Relaxed crystal structures

UCoGa5 (P4/mmm), relaxed in PBE:
{"group": "P4/mmm", "cell": {"a": 4.243, "c": 6.69}, "sites": [["U", "1a", 0, 0, 0], ["Co", "1b", 0, 0, 0.5], ["Ga", "1c", 0.5, 0.5, 0], ["Ga", "4i", 0, 0.5, 0.3063]]}

YCoIn5 (P4/mmm), relaxed in PBE:
{"group": "P4/mmm", "cell": {"a": 4.589, "c": 7.526}, "sites": [["Y", "1a", 0, 0, 0], ["Co", "1b", 0, 0, 0.5], ["In", "1c", 0.5, 0.5, 0], ["In", "4i", 0, 0.5, 0.3072]]}

YRhIn5 (P4/mmm), relaxed in PBE:
{"group": "P4/mmm", "cell": {"a": 4.676, "c": 7.502}, "sites": [["Y", "1a", 0, 0, 0], ["Rh", "1b", 0, 0, 0.5], ["In", "1c", 0.5, 0.5, 0], ["In", "4i", 0, 0.5, 0.301]]}

LaRhIn5 (P4/mmm), relaxed in PBE:
{"group": "P4/mmm", "cell": {"a": 4.749, "c": 7.683}, "sites": [["La", "1a", 0, 0, 0], ["Rh", "1b", 0, 0, 0.5], ["In", "1c", 0.5, 0.5, 0], ["In", "4i", 0, 0.5, 0.3071]]}

Rh3Al4 (P4/mmm), relaxed in PBE:
{"group": "P4/mmm", "cell": {"a": 4.237, "c": 5.827}, "sites": [["Rh", "1a", 0, 0, 0], ["Rh", "1b", 0, 0, 0.5], ["Rh", "1c", 0.5, 0.5, 0], ["Al", "4i", 0, 0.5, 0.2593]]}

Rh2PtAl4 (P4/mmm), relaxed in PBE:
{"group": "P4/mmm", "cell": {"a": 4.215, "c": 6.031}, "sites": [["Rh", "1a", 0, 0, 0], ["Pt", "1b", 0, 0, 0.5], ["Rh", "1c", 0.5, 0.5, 0], ["Al", "4i", 0, 0.5, 0.2538]]}

Ca4PtSb2 (P4/mmm), relaxed in PBE:
{"group": "P4/mmm", "cell": {"a": 5.242, "c": 7.521}, "sites": [["Pt", "1a", 0, 0, 0], ["Sb", "1b", 0, 0, 0.5], ["Sb", "1c", 0.5, 0.5, 0], ["Ca", "4i", 0, 0.5, 0.231]]}

Li5SbTe (P4/mmm), relaxed in PBE:
{"group": "P4/mmm", "cell": {"a": 4.55, "c": 6.76}, "sites": [["Li", "1a", 0, 0, 0], ["Te", "1b", 0, 0, 0.5], ["Sb", "1c", 0.5, 0.5, 0], ["Li", "4i", 0, 0.5, 0.262]]}

LiPt2Al4 (P4/mmm), relaxed in PBE:
{"group": "P4/mmm", "cell": {"a": 4.227, "c": 6.11}, "sites": [["Li", "1a", 0, 0, 0], ["Pt", "1b", 0, 0, 0.5], ["Pt", "1c", 0.5, 0.5, 0], ["Al", "4i", 0, 0.5, 0.2621]]}

LiRhPtAl4 (P4/mmm), relaxed in PBE:
{"group": "P4/mmm", "cell": {"a": 4.205, "c": 6.086}, "sites": [["Li", "1a", 0, 0, 0], ["Pt", "1b", 0, 0, 0.5], ["Rh", "1c", 0.5, 0.5, 0], ["Al", "4i", 0, 0.5, 0.2559]]}

ScPt2Al4 (P4/mmm), relaxed in PBE:
{"group": "P4/mmm", "cell": {"a": 4.257, "c": 6.438}, "sites": [["Sc", "1a", 0, 0, 0], ["Pt", "1b", 0, 0, 0.5], ["Pt", "1c", 0.5, 0.5, 0], ["Al", "4i", 0, 0.5, 0.2797]]}
